Relaxed structures from a DFT study of Ir on Ta's site in Ta2O5 (C2/c)

They can include metastable forms and reference structures, such as a clean host or a free molecule. Learned potentials proposed many of the starting structures, and made any amorphous part.

A periodic cell (IrO120Ta47, atomic moments summing to 1.8 μB), relaxed in r2SCAN:
168
Lattice="-12.8228 0 -0.0563 -3.7247 7.3006 -10.7666 -3.7247 -7.3006 -10.7666" pbc="T T T"
O -17.818 -0.369 -20.907
O -7.742 0.499 -20.183
O -10.575 -0.356 -19.543
O -13.089 0.276 -19.005
O -16 -0.262 -18.732
O -12.085 -2.088 -18.176
O -18.511 0.377 -18.238
Ta -10.245 -1.2 -17.603
Ta -16.625 1.246 -17.615
O -8.467 -0.493 -17.508
O -14.865 1.956 -17.53
Ta -6.698 -1.206 -17.419
Ta -13.081 1.246 -17.439
O -17.672 -2.076 -16.9
O -11.258 0.348 -16.856
O -17.663 2.777 -16.892
O -7.358 -2.7 -16.302
O -13.772 -0.264 -16.332
O -7.352 2.164 -16.304
O -16.656 0.27 -16.061
O -10.246 -2.164 -16.031
O -10.239 2.702 -16.027
O -12.755 -2.775 -15.492
O -6.338 -0.34 -15.483
O -12.753 2.092 -15.489
Ta -10.912 -3.667 -14.915
O -15.549 -1.938 -14.852
Ta -17.328 -1.239 -14.944
Ta -10.912 1.209 -14.908
Ta -17.323 3.632 -14.944
O -9.133 -4.37 -14.821
Ta -13.773 -1.228 -14.769
O -9.136 0.496 -14.82
O -15.548 2.926 -14.849
Ta -7.356 -3.671 -14.729
Ta -7.359 1.202 -14.733
Ta -13.775 3.645 -14.746
O -5.514 -2.779 -14.151
O -11.932 -0.346 -14.173
O -5.517 2.087 -14.151
O -11.925 4.522 -14.171
O -14.441 -4.622 -13.606
O -8.022 -2.164 -13.616
O -14.437 0.263 -13.64
O -8.026 2.701 -13.612
O -14.432 5.134 -13.622
O -17.32 -5.134 -13.38
O -17.324 -0.27 -13.378
O -17.327 4.597 -13.375
O -10.917 -2.696 -13.345
O -10.914 2.169 -13.338
O -7.004 -4.518 -12.785
O -13.429 -2.095 -12.808
O -7.008 0.343 -12.787
O -13.421 2.776 -12.805
O -7.012 5.21 -12.784
Ta -11.572 -6.077 -12.232
Ta -5.165 -3.641 -12.196
Ta -11.567 -1.185 -12.237
Ta -5.17 1.237 -12.204
O -16.214 1.936 -12.166
Ta -11.586 3.678 -12.22
Ta -5.174 6.101 -12.199
O -9.799 -5.359 -12.138
Ta -14.406 -3.615 -12.064
O -16.199 -2.957 -12.142
O -9.796 -0.488 -12.137
Ta -14.438 1.233 -12.073
O -9.806 4.375 -12.133
Ta -8.021 -6.062 -12.032
Ta -8.018 -1.201 -12.044
Ta -8.03 3.669 -12.043
Ta -14.46 6.123 -12.048
O -12.607 -4.528 -11.479
O -6.177 -2.09 -11.464
O -12.593 0.346 -11.495
O -6.188 2.778 -11.464
O -12.603 5.216 -11.481
O -15.099 -0.276 -10.957
O -15.121 4.585 -10.962
O -15.092 -5.182 -10.89
O -8.689 -2.701 -10.933
O -8.697 2.162 -10.927
O -8.695 7.033 -10.927
O -11.572 -7.023 -10.658
O -11.586 -2.161 -10.668
O -11.585 2.702 -10.657
O -5.151 -4.612 -10.637
O -5.171 0.271 -10.636
O -5.175 5.132 -10.631
O -7.665 -5.206 -10.104
O -14.097 -2.799 -10.121
O -7.678 -0.347 -10.1
O -14.094 2.08 -10.127
O -7.687 4.518 -10.096
Ta -5.769 -6.138 -9.512
O -10.461 -4.374 -9.456
Ta -12.229 -3.66 -9.549
Ta -5.838 -1.233 -9.515
O -10.475 0.49 -9.454
Ta -12.25 1.196 -9.543
Ta -5.844 3.63 -9.515
O -10.485 5.383 -9.451
Ta -12.281 6.08 -9.544
Ta -8.677 -3.679 -9.369
O -4.06 -1.939 -9.426
Ta -15.108 -1.235 -9.385
Ta -8.699 1.196 -9.358
O -4.069 2.923 -9.423
Ta -15.113 3.626 -9.394
Ta -8.707 6.066 -9.359
Ir -15.028 -6.065 -9.292
O -13.238 -5.211 -8.808
O -6.85 -2.778 -8.782
O -13.266 -0.349 -8.811
O -6.861 2.086 -8.778
O -13.277 4.516 -8.806
O -2.977 -4.585 -8.229
O -9.357 -2.171 -8.247
O -2.955 0.267 -8.218
O -9.372 2.698 -8.24
O -2.964 5.131 -8.215
O -12.243 -2.7 -7.976
O -12.255 2.164 -7.975
O -5.842 -5.138 -7.948
O -5.841 -0.265 -7.948
O -5.847 4.592 -7.943
O -8.351 -4.518 -7.414
O -14.757 -2.083 -7.445
O -8.352 0.345 -7.412
O -14.768 2.778 -7.441
Ta -12.919 -1.197 -6.86
Ta -12.928 3.67 -6.864
Ta -6.497 -3.645 -6.839
O -11.141 -0.496 -6.769
Ta -6.513 1.235 -6.83
O -11.151 4.375 -6.766
Ta -2.956 -3.631 -6.658
O -4.732 -2.92 -6.741
Ta -9.364 -1.208 -6.681
O -4.737 1.941 -6.737
Ta -9.375 3.668 -6.673
Ta -2.96 1.236 -6.648
O -7.524 -2.092 -6.095
O -13.94 0.347 -6.125
O -7.532 2.781 -6.091
O -10.039 -2.701 -5.554
O -3.628 -0.267 -5.531
O -10.042 2.171 -5.545
O -12.926 -2.166 -5.294
O -6.515 0.27 -5.262
O -12.933 2.705 -5.295
O -2.616 -2.782 -4.712
O -9.023 -0.348 -4.728
O -2.616 2.088 -4.702
Ta -7.183 -1.242 -4.153
Ta -13.595 1.196 -4.178
O -5.406 -1.941 -4.055
O -11.818 0.492 -4.087
Ta -3.631 -1.233 -3.963
Ta -10.04 1.189 -3.986
O -1.79 -0.347 -3.384
O -8.203 2.093 -3.407
O -4.292 0.267 -2.837
O -7.183 -0.271 -2.581
O -9.693 0.347 -2.04
O -12.504 -0.479 -1.412
O -2.457 0.344 -0.692

A periodic cell (IrO120Ta47, charge +2, atomic moments summing to 1.8 μB), relaxed in r2SCAN:
168
Lattice="-12.8228 0 -0.0563 -3.7247 7.3006 -10.7666 -3.7247 -7.3006 -10.7666" pbc="T T T"
O -17.897 -0.257 -20.83
O -7.701 0.524 -20.153
O -10.556 -0.35 -19.549
O -13.07 0.276 -19.022
O -16.006 -0.26 -18.741
O -18.506 0.381 -18.262
O -12.068 -2.084 -18.174
Ta -10.232 -1.213 -17.589
Ta -16.591 1.244 -17.599
O -8.457 -0.492 -17.507
Ta -13.058 1.236 -17.453
O -14.84 1.961 -17.543
Ta -6.706 -1.246 -17.389
O -17.665 -2.079 -16.894
O -11.246 0.347 -16.86
O -17.657 2.771 -16.909
O -13.766 -0.262 -16.353
O -7.367 -2.723 -16.3
O -7.34 2.146 -16.329
O -16.64 0.267 -16.055
O -10.23 -2.168 -16.016
O -10.227 2.707 -16.034
O -12.746 -2.77 -15.489
O -6.329 -0.343 -15.485
O -12.737 2.088 -15.501
Ta -10.913 -3.669 -14.909
Ta -17.319 -1.246 -14.936
Ta -10.894 1.212 -14.911
O -15.533 2.916 -14.86
Ta -17.3 3.627 -14.94
O -9.136 -4.379 -14.803
O -15.537 -1.937 -14.85
Ta -13.767 -1.214 -14.786
O -9.123 0.496 -14.822
Ta -13.753 3.621 -14.771
Ta -7.362 -3.686 -14.712
Ta -7.348 1.198 -14.731
O -11.916 -0.341 -14.175
O -5.509 2.09 -14.159
O -11.938 4.535 -14.169
O -5.508 -2.786 -14.146
O -14.423 0.277 -13.652
O -14.466 5.139 -13.668
O -14.445 -4.623 -13.591
O -8.013 -2.166 -13.614
O -8.019 2.705 -13.628
O -17.32 -5.139 -13.376
O -17.318 -0.268 -13.377
O -17.317 4.596 -13.379
O -10.919 -2.695 -13.339
O -10.913 2.18 -13.344
O -7.004 -4.523 -12.776
O -13.424 -2.072 -12.82
O -7 0.346 -12.798
O -13.424 2.793 -12.811
O -7.008 5.208 -12.789
Ta -11.543 -1.158 -12.252
Ta -11.577 -6.079 -12.233
Ta -5.154 -3.639 -12.202
Ta -5.162 1.24 -12.202
O -16.209 1.945 -12.169
Ta -11.587 3.681 -12.226
Ta -5.175 6.094 -12.202
O -9.808 -5.371 -12.109
Ta -14.382 -3.563 -12.086
O -16.194 -2.959 -12.135
O -9.781 -0.479 -12.135
Ta -14.434 1.241 -12.08
O -9.806 4.376 -12.134
Ta -14.464 6.084 -12.113
Ta -8.02 -6.067 -12.033
Ta -8 -1.199 -12.045
Ta -8.029 3.662 -12.049
O -12.638 -4.534 -11.474
O -6.174 -2.097 -11.462
O -12.586 0.355 -11.501
O -6.183 2.78 -11.467
O -12.619 5.241 -11.461
O -15.096 -0.276 -10.967
O -15.121 -5.178 -10.851
O -8.687 -2.704 -10.936
O -8.692 2.166 -10.932
O -15.102 4.632 -10.937
O -8.691 7.03 -10.925
O -11.593 -2.153 -10.677
O -11.588 2.714 -10.661
O -11.646 -7.028 -10.638
O -5.121 -4.623 -10.635
O -5.164 0.271 -10.636
O -5.169 5.137 -10.629
O -7.64 -5.212 -10.088
O -14.113 -2.813 -10.122
O -7.674 -0.345 -10.102
O -14.094 2.09 -10.132
O -7.674 4.519 -10.103
Ta -12.218 -3.631 -9.57
Ta -5.81 -6.103 -9.52
O -10.463 -4.373 -9.46
Ta -5.834 -1.223 -9.513
O -10.472 0.498 -9.457
Ta -12.247 1.201 -9.546
Ta -5.835 3.625 -9.516
Ta -12.203 6.035 -9.53
Ta -8.68 -3.66 -9.364
O -4.061 -1.941 -9.421
Ta -15.116 -1.221 -9.389
Ta -8.693 1.201 -9.361
O -4.056 2.927 -9.426
Ta -15.105 3.625 -9.385
O -10.453 5.356 -9.425
Ta -8.659 6.065 -9.356
Ir -15.041 -6.064 -9.272
O -13.281 -5.227 -8.823
O -6.849 -2.778 -8.78
O -13.266 -0.35 -8.814
O -6.855 2.088 -8.775
O -13.265 4.529 -8.809
O -2.961 -4.62 -8.245
O -9.357 -2.168 -8.246
O -2.956 0.27 -8.218
O -9.364 2.7 -8.238
O -2.948 5.143 -8.216
O -5.812 -5.13 -7.957
O -12.255 -2.708 -7.981
O -12.257 2.168 -7.978
O -5.84 -0.266 -7.941
O -5.839 4.594 -7.946
O -14.765 -2.102 -7.45
O -8.322 -4.519 -7.419
O -8.35 0.347 -7.412
O -14.765 2.785 -7.443
Ta -12.917 -1.19 -6.865
Ta -12.918 3.664 -6.855
Ta -6.507 -3.622 -6.833
O -4.719 -2.924 -6.751
O -11.143 -0.495 -6.772
Ta -6.512 1.237 -6.828
O -11.144 4.377 -6.767
Ta -9.365 -1.194 -6.68
O -4.735 1.942 -6.734
Ta -9.367 3.668 -6.673
Ta -2.953 -3.604 -6.595
Ta -2.96 1.24 -6.647
O -7.52 -2.084 -6.088
O -13.94 0.343 -6.127
O -7.532 2.78 -6.08
O -10.027 -2.704 -5.565
O -3.627 -0.268 -5.53
O -10.045 2.179 -5.54
O -12.931 -2.171 -5.303
O -6.519 0.276 -5.253
O -12.929 2.703 -5.289
O -2.62 -2.79 -4.728
O -9.028 -0.342 -4.723
O -2.616 2.084 -4.699
Ta -13.595 1.193 -4.177
O -5.409 -1.937 -4.052
Ta -7.182 -1.23 -4.149
O -11.82 0.487 -4.085
Ta -3.636 -1.22 -3.955
Ta -10.048 1.196 -3.987
O -1.794 -0.351 -3.386
O -8.208 2.088 -3.382
O -4.302 0.274 -2.841
O -7.194 -0.274 -2.561
O -9.714 0.341 -2.018
O -12.504 -0.481 -1.397
O -2.456 0.344 -0.69

A periodic cell (IrO120Ta47, charge +4), relaxed in r2SCAN:
168
Lattice="-12.8228 0 -0.0563 -3.7247 7.3006 -10.7666 -3.7247 -7.3006 -10.7666" pbc="T T T"
O -17.944 -0.208 -20.785
O -7.664 0.558 -20.132
O -10.551 -0.342 -19.553
O -13.062 0.285 -19.037
O -16.062 -0.245 -18.76
O -18.523 0.409 -18.288
O -12.059 -2.074 -18.174
Ta -10.22 -1.22 -17.584
Ta -16.57 1.251 -17.583
O -14.828 1.965 -17.551
O -8.444 -0.484 -17.523
Ta -13.039 1.227 -17.463
Ta -6.719 -1.3 -17.341
O -17.664 -2.077 -16.889
O -11.241 0.35 -16.863
O -17.659 2.768 -16.933
O -13.77 -0.258 -16.373
O -7.331 2.139 -16.351
O -7.39 -2.752 -16.299
O -16.626 0.272 -16.051
O -10.213 -2.165 -16.008
O -10.218 2.716 -16.038
O -12.739 -2.756 -15.489
O -6.319 -0.344 -15.497
O -12.728 2.088 -15.508
Ta -10.923 -3.661 -14.903
O -15.529 -1.936 -14.85
Ta -17.311 -1.249 -14.931
Ta -10.877 1.219 -14.921
O -15.522 2.91 -14.867
Ta -17.274 3.629 -14.932
O -9.145 -4.385 -14.783
Ta -13.769 -1.199 -14.799
O -9.112 0.496 -14.828
Ta -13.735 3.614 -14.784
Ta -7.375 -3.71 -14.682
Ta -7.338 1.206 -14.736
O -11.905 -0.335 -14.174
O -5.503 2.098 -14.169
O -11.947 4.545 -14.168
O -5.501 -2.789 -14.136
O -14.413 0.29 -13.664
O -14.489 5.142 -13.69
O -14.456 -4.618 -13.585
O -8.005 -2.166 -13.615
O -8.013 2.712 -13.644
O -17.318 -5.142 -13.379
O -17.314 -0.264 -13.381
O -17.301 4.606 -13.378
O -10.926 -2.689 -13.331
O -10.908 2.185 -13.348
O -7.005 -4.528 -12.769
O -13.425 -2.055 -12.831
O -6.994 0.346 -12.808
O -13.424 2.806 -12.815
O -7.006 5.217 -12.792
Ta -11.525 -1.125 -12.274
Ta -11.587 -6.087 -12.239
Ta -5.135 -3.637 -12.22
Ta -5.154 1.248 -12.206
O -16.204 1.954 -12.174
Ta -11.58 3.676 -12.234
Ta -5.175 6.098 -12.2
O -9.825 -5.37 -12.085
Ta -14.373 -3.523 -12.109
O -16.194 -2.941 -12.142
O -9.768 -0.47 -12.132
Ta -14.432 1.246 -12.085
Ta -8.029 3.661 -12.057
O -9.805 4.38 -12.135
Ta -14.465 6.071 -12.143
Ta -8.039 -6.072 -12.036
Ta -7.982 -1.196 -12.045
O -12.68 -4.538 -11.459
O -6.175 -2.122 -11.455
O -12.579 0.365 -11.506
O -6.18 2.784 -11.471
O -12.623 5.258 -11.453
O -15.088 -0.274 -10.974
O -8.694 -2.7 -10.939
O -8.688 2.17 -10.938
O -15.091 4.67 -10.917
O -8.693 7.039 -10.92
O -15.126 -5.164 -10.803
O -11.605 -2.14 -10.683
O -11.591 2.726 -10.659
O -11.707 -7.014 -10.622
O -5.038 -4.669 -10.647
O -5.162 0.27 -10.642
O -5.169 5.145 -10.627
O -7.621 -5.191 -10.082
O -14.13 -2.825 -10.125
O -7.67 -0.342 -10.105
O -14.094 2.1 -10.137
O -7.671 4.522 -10.107
Ta -12.208 -3.594 -9.593
Ta -5.898 -6.061 -9.535
O -10.471 -4.368 -9.459
Ta -5.833 -1.209 -9.51
O -10.472 0.505 -9.459
Ta -12.246 1.205 -9.549
Ta -5.831 3.626 -9.519
Ta -12.19 6.006 -9.541
O -4.065 -1.941 -9.426
Ta -15.132 -1.201 -9.385
Ta -8.693 1.209 -9.362
O -4.05 2.936 -9.427
Ta -15.1 3.627 -9.378
O -10.448 5.356 -9.41
Ta -8.642 6.06 -9.355
Ta -8.701 -3.611 -9.347
Ir -15.071 -6.042 -9.24
O -13.334 -5.239 -8.838
O -6.854 -2.771 -8.776
O -13.267 -0.353 -8.818
O -6.853 2.092 -8.773
O -13.255 4.525 -8.807
O -2.97 -4.606 -8.253
O -9.37 -2.153 -8.239
O -2.963 0.28 -8.222
O -9.36 2.708 -8.239
O -2.926 5.163 -8.213
O -5.783 -5.12 -7.966
O -12.27 -2.717 -7.984
O -12.261 2.164 -7.974
O -5.838 -0.264 -7.932
O -5.834 4.601 -7.948
O -14.774 -2.1 -7.459
O -8.298 -4.517 -7.426
O -8.353 0.352 -7.409
O -14.77 2.795 -7.444
Ta -12.928 -1.186 -6.87
Ta -12.908 3.661 -6.853
Ta -6.524 -3.598 -6.827
O -4.714 -2.92 -6.766
O -11.153 -0.488 -6.773
Ta -6.516 1.243 -6.825
O -11.142 4.387 -6.769
Ta -9.379 -1.169 -6.661
O -4.739 1.949 -6.728
Ta -9.366 3.675 -6.674
Ta -2.968 1.249 -6.643
Ta -2.956 -3.556 -6.532
O -7.518 -2.075 -6.082
O -13.944 0.344 -6.131
O -7.534 2.787 -6.071
O -10.021 -2.701 -5.571
O -3.628 -0.268 -5.53
O -10.049 2.191 -5.536
O -12.947 -2.176 -5.309
O -12.929 2.703 -5.284
O -6.525 0.284 -5.243
O -2.629 -2.789 -4.726
O -9.033 -0.332 -4.721
O -2.62 2.083 -4.697
Ta -13.594 1.189 -4.183
O -5.413 -1.933 -4.051
Ta -7.181 -1.219 -4.145
O -11.822 0.48 -4.082
Ta -10.059 1.208 -3.985
Ta -3.647 -1.195 -3.94
O -1.803 -0.348 -3.385
O -8.216 2.094 -3.361
O -4.331 0.291 -2.853
O -7.198 -0.276 -2.54
O -9.724 0.342 -2.015
O -12.503 -0.462 -1.366
O -2.467 0.348 -0.698

A periodic cell (IrO120Ta47, charge -1, atomic moments summing to 0.9 μB), relaxed in r2SCAN:
168
Lattice="-12.8228 0 -0.0563 -3.7247 7.3006 -10.7666 -3.7247 -7.3006 -10.7666" pbc="T T T"
O -17.801 -0.367 -20.911
O -7.759 0.515 -20.211
O -10.573 -0.363 -19.541
O -13.093 0.262 -18.995
O -15.99 -0.271 -18.734
O -12.08 -2.097 -18.177
O -18.491 0.346 -18.182
Ta -10.246 -1.198 -17.607
Ta -16.641 1.239 -17.619
O -8.469 -0.494 -17.507
O -14.866 1.936 -17.513
Ta -6.701 -1.208 -17.423
Ta -13.092 1.224 -17.422
O -17.671 -2.088 -16.894
O -17.66 2.776 -16.884
O -11.254 0.34 -16.85
O -7.356 -2.709 -16.3
O -13.758 -0.28 -16.299
O -7.35 2.16 -16.299
O -16.651 0.265 -16.054
O -10.244 -2.173 -16.037
O -10.239 2.692 -16.022
O -12.752 -2.795 -15.495
O -6.344 -0.351 -15.473
O -12.752 2.088 -15.48
Ta -10.908 -3.675 -14.916
O -15.554 -1.954 -14.852
Ta -17.326 -1.241 -14.946
Ta -10.915 1.198 -14.903
Ta -17.324 3.628 -14.943
O -9.131 -4.384 -14.828
O -9.136 0.49 -14.817
O -15.549 2.925 -14.839
Ta -7.357 -3.676 -14.727
Ta -13.774 -1.265 -14.73
Ta -7.36 1.193 -14.732
Ta -13.776 3.644 -14.738
O -5.52 -2.782 -14.156
O -11.933 -0.352 -14.172
O -11.923 4.514 -14.168
O -5.519 2.082 -14.148
O -14.43 -4.617 -13.639
O -8.03 -2.171 -13.616
O -14.444 0.255 -13.632
O -8.027 2.698 -13.61
O -14.425 5.133 -13.612
O -17.325 -5.134 -13.38
O -17.329 -0.274 -13.377
O -17.329 4.592 -13.372
O -10.905 -2.712 -13.349
O -10.914 2.161 -13.333
O -7.011 -4.523 -12.791
O -13.424 -2.115 -12.799
O -7.017 0.34 -12.783
O -13.422 2.773 -12.8
O -7.012 5.206 -12.782
Ta -11.572 -6.069 -12.228
Ta -5.17 -3.629 -12.198
O -16.222 -2.925 -12.16
Ta -11.61 -1.22 -12.236
Ta -5.175 1.227 -12.203
O -16.221 1.933 -12.163
Ta -11.586 3.673 -12.221
Ta -5.172 6.097 -12.2
O -9.795 -5.363 -12.142
O -9.82 -0.508 -12.145
Ta -14.442 1.228 -12.07
O -9.806 4.371 -12.132
Ta -8.02 -6.061 -12.028
Ta -14.476 -3.721 -12.009
Ta -8.045 -1.205 -12.045
Ta -8.031 3.665 -12.041
Ta -14.456 6.134 -12.039
O -12.562 -4.524 -11.485
O -6.19 -2.084 -11.465
O -12.603 0.343 -11.487
O -6.189 2.773 -11.463
O -12.6 5.21 -11.482
O -15.109 -0.272 -10.95
O -15.119 4.591 -10.96
O -15.096 -5.156 -10.946
O -8.695 -2.705 -10.927
O -8.698 2.157 -10.928
O -8.692 7.028 -10.928
O -11.562 -7.034 -10.662
O -11.573 -2.156 -10.652
O -11.584 2.7 -10.654
O -5.175 -4.591 -10.637
O -5.174 0.264 -10.634
O -5.173 5.128 -10.632
O -7.681 -5.212 -10.111
O -14.085 -2.782 -10.111
O -7.685 -0.351 -10.1
O -14.095 2.082 -10.124
O -7.684 4.515 -10.096
Ta -5.743 -6.146 -9.526
Ta -12.229 -3.664 -9.547
Ta -5.841 -1.247 -9.521
O -10.477 0.487 -9.451
Ta -12.252 1.192 -9.546
Ta -5.843 3.627 -9.515
O -10.475 5.372 -9.45
Ta -12.267 6.077 -9.546
O -10.459 -4.379 -9.447
Ta -8.677 -3.694 -9.365
O -4.063 -1.946 -9.423
Ta -15.106 -1.246 -9.386
Ta -8.7 1.19 -9.359
O -4.067 2.919 -9.425
Ta -15.112 3.628 -9.394
Ta -8.696 6.072 -9.355
Ir -14.991 -6.082 -9.265
O -13.198 -5.202 -8.8
O -6.852 -2.784 -8.779
O -13.269 -0.349 -8.804
O -6.86 2.08 -8.782
O -13.274 4.515 -8.806
O -2.948 -4.602 -8.218
O -9.357 -2.176 -8.24
O -2.954 0.263 -8.214
O -9.369 2.696 -8.245
O -2.966 5.129 -8.221
O -12.239 -2.698 -7.969
O -5.843 -0.271 -7.955
O -12.257 2.161 -7.977
O -5.835 -5.141 -7.948
O -5.842 4.585 -7.943
O -8.358 -4.534 -7.407
O -14.759 -2.087 -7.44
O -8.35 0.341 -7.415
O -14.767 2.776 -7.442
Ta -12.912 -1.206 -6.86
Ta -12.927 3.668 -6.864
Ta -6.5 -3.669 -6.844
O -11.138 -0.498 -6.763
Ta -6.511 1.227 -6.834
O -11.15 4.369 -6.768
Ta -2.96 -3.637 -6.658
O -4.737 -2.929 -6.744
Ta -9.358 -1.215 -6.675
O -4.734 1.934 -6.743
Ta -9.375 3.661 -6.674
Ta -2.956 1.229 -6.648
O -7.526 -2.102 -6.094
O -13.94 0.343 -6.123
O -7.529 2.773 -6.099
O -10.038 2.156 -5.564
O -10.044 -2.704 -5.548
O -3.629 -0.273 -5.531
O -12.925 -2.166 -5.286
O -6.51 0.261 -5.267
O -12.931 2.699 -5.296
O -2.615 -2.785 -4.706
O -9.02 -0.35 -4.726
O -2.615 2.082 -4.702
Ta -7.188 -1.245 -4.152
Ta -13.595 1.193 -4.176
O -5.406 -1.947 -4.054
O -11.819 0.487 -4.088
Ta -3.634 -1.237 -3.961
Ta -10.044 1.201 -3.984
O -1.788 -0.353 -3.383
O -8.194 2.079 -3.415
O -4.289 0.262 -2.836
O -7.181 -0.275 -2.585
O -9.69 0.344 -2.043
O -12.502 -0.487 -1.421
O -2.455 0.34 -0.697

A periodic cell (IrO120Ta47, charge +1, atomic moments summing to 2.7 μB), relaxed in r2SCAN:
168
Lattice="-12.8228 0 -0.0563 -3.7247 7.3006 -10.7666 -3.7247 -7.3006 -10.7666" pbc="T T T"
O -17.855 -0.305 -20.868
O -7.704 0.521 -20.172
O -10.558 -0.349 -19.55
O -13.078 0.272 -19.014
O -15.991 -0.259 -18.74
O -12.074 -2.085 -18.177
O -18.501 0.374 -18.239
Ta -10.234 -1.204 -17.596
Ta -16.615 1.237 -17.605
O -8.458 -0.492 -17.511
O -14.857 1.953 -17.542
Ta -6.695 -1.219 -17.407
Ta -13.073 1.238 -17.448
O -17.667 -2.078 -16.896
O -11.251 0.347 -16.859
O -17.659 2.772 -16.907
O -7.359 -2.708 -16.3
O -13.768 -0.264 -16.341
O -7.346 2.16 -16.313
O -16.645 0.268 -16.056
O -10.238 -2.166 -16.024
O -10.233 2.703 -16.034
O -12.752 -2.775 -15.492
O -6.331 -0.342 -15.483
O -12.745 2.088 -15.498
Ta -10.913 -3.669 -14.911
O -15.545 -1.941 -14.851
Ta -17.325 -1.247 -14.938
Ta -10.904 1.207 -14.911
O -15.541 2.921 -14.858
Ta -17.315 3.628 -14.946
O -9.136 -4.377 -14.814
Ta -13.772 -1.226 -14.775
O -9.13 0.495 -14.823
Ta -13.766 3.631 -14.762
Ta -7.359 -3.679 -14.724
Ta -7.353 1.201 -14.735
O -11.926 -0.345 -14.175
O -5.511 2.087 -14.157
O -11.934 4.528 -14.172
O -5.513 -2.786 -14.146
O -14.444 -4.621 -13.604
O -8.019 -2.169 -13.614
O -14.432 0.265 -13.645
O -8.023 2.701 -13.62
O -14.45 5.139 -13.645
O -17.32 -5.139 -13.377
O -17.321 -0.271 -13.377
O -17.32 4.594 -13.379
O -10.918 -2.697 -13.341
O -10.916 2.174 -13.343
O -7.004 -4.524 -12.779
O -13.429 -2.09 -12.812
O -7.005 0.343 -12.792
O -13.425 2.786 -12.81
O -7.009 5.208 -12.789
Ta -11.576 -6.079 -12.234
Ta -5.161 -3.641 -12.2
Ta -11.562 -1.178 -12.244
Ta -5.166 1.238 -12.204
O -16.212 1.941 -12.168
Ta -11.588 3.68 -12.224
Ta -5.173 6.095 -12.204
O -9.805 -5.367 -12.125
Ta -14.404 -3.6 -12.074
O -16.2 -2.952 -12.146
O -9.793 -0.488 -12.137
Ta -14.437 1.235 -12.078
O -9.808 4.376 -12.133
Ta -14.457 6.108 -12.085
Ta -8.021 -6.067 -12.036
Ta -8.012 -1.202 -12.046
Ta -8.031 3.666 -12.048
O -12.624 -4.536 -11.478
O -6.176 -2.096 -11.464
O -12.591 0.347 -11.498
O -6.185 2.78 -11.466
O -12.614 5.232 -11.471
O -15.099 -0.276 -10.961
O -15.124 -5.179 -10.889
O -8.688 -2.707 -10.933
O -8.694 2.164 -10.93
O -15.107 4.621 -10.945
O -8.691 7.031 -10.925
O -11.609 -7.029 -10.651
O -11.587 -2.164 -10.669
O -11.589 2.708 -10.661
O -5.137 -4.617 -10.634
O -5.169 0.27 -10.637
O -5.17 5.138 -10.631
O -7.647 -5.215 -10.092
O -14.102 -2.805 -10.124
O -7.678 -0.349 -10.101
O -14.094 2.088 -10.131
O -7.68 4.519 -10.1
Ta -12.227 -3.647 -9.567
Ta -5.797 -6.114 -9.519
O -10.468 -4.379 -9.46
Ta -5.836 -1.231 -9.517
O -10.475 0.493 -9.457
Ta -12.25 1.197 -9.546
Ta -5.839 3.628 -9.517
Ta -12.239 6.058 -9.536
Ta -8.681 -3.673 -9.366
O -4.061 -1.941 -9.425
Ta -15.112 -1.231 -9.388
Ta -8.698 1.198 -9.361
O -4.06 2.927 -9.428
Ta -15.108 3.63 -9.39
O -10.471 5.368 -9.44
Ta -8.682 6.065 -9.358
Ir -15.034 -6.075 -9.291
O -13.277 -5.233 -8.828
O -6.85 -2.782 -8.782
O -13.266 -0.351 -8.813
O -6.858 2.087 -8.778
O -13.27 4.527 -8.807
O -2.954 -4.597 -8.244
O -9.36 -2.175 -8.247
O -2.955 0.268 -8.219
O -9.368 2.7 -8.241
O -2.958 5.135 -8.213
O -5.821 -5.136 -7.958
O -12.257 -2.715 -7.984
O -12.256 2.167 -7.978
O -5.842 -0.267 -7.946
O -5.842 4.595 -7.947
O -8.334 -4.523 -7.418
O -14.761 -2.093 -7.446
O -8.352 0.344 -7.413
O -14.765 2.782 -7.443
Ta -12.922 -1.197 -6.863
Ta -12.922 3.668 -6.859
Ta -6.502 -3.632 -6.835
O -11.144 -0.501 -6.774
Ta -6.512 1.236 -6.829
O -11.147 4.376 -6.768
O -4.721 -2.93 -6.749
Ta -9.367 -1.202 -6.682
O -4.736 1.941 -6.738
Ta -9.371 3.669 -6.674
Ta -2.949 -3.629 -6.642
Ta -2.96 1.238 -6.649
O -7.522 -2.09 -6.094
O -13.939 0.345 -6.126
O -7.531 2.781 -6.086
O -10.034 -2.705 -5.562
O -3.627 -0.27 -5.534
O -10.043 2.172 -5.548
O -12.927 -2.172 -5.301
O -6.518 0.271 -5.259
O -12.93 2.703 -5.291
O -2.616 -2.789 -4.726
O -9.026 -0.348 -4.729
O -2.615 2.085 -4.7
Ta -7.183 -1.237 -4.15
Ta -13.595 1.193 -4.177
O -5.408 -1.942 -4.058
O -11.819 0.488 -4.086
Ta -3.632 -1.233 -3.966
Ta -10.044 1.191 -3.99
O -1.791 -0.352 -3.386
O -8.206 2.089 -3.395
O -4.295 0.266 -2.84
O -7.187 -0.272 -2.571
O -9.7 0.342 -2.037
O -12.501 -0.482 -1.403
O -2.452 0.344 -0.69
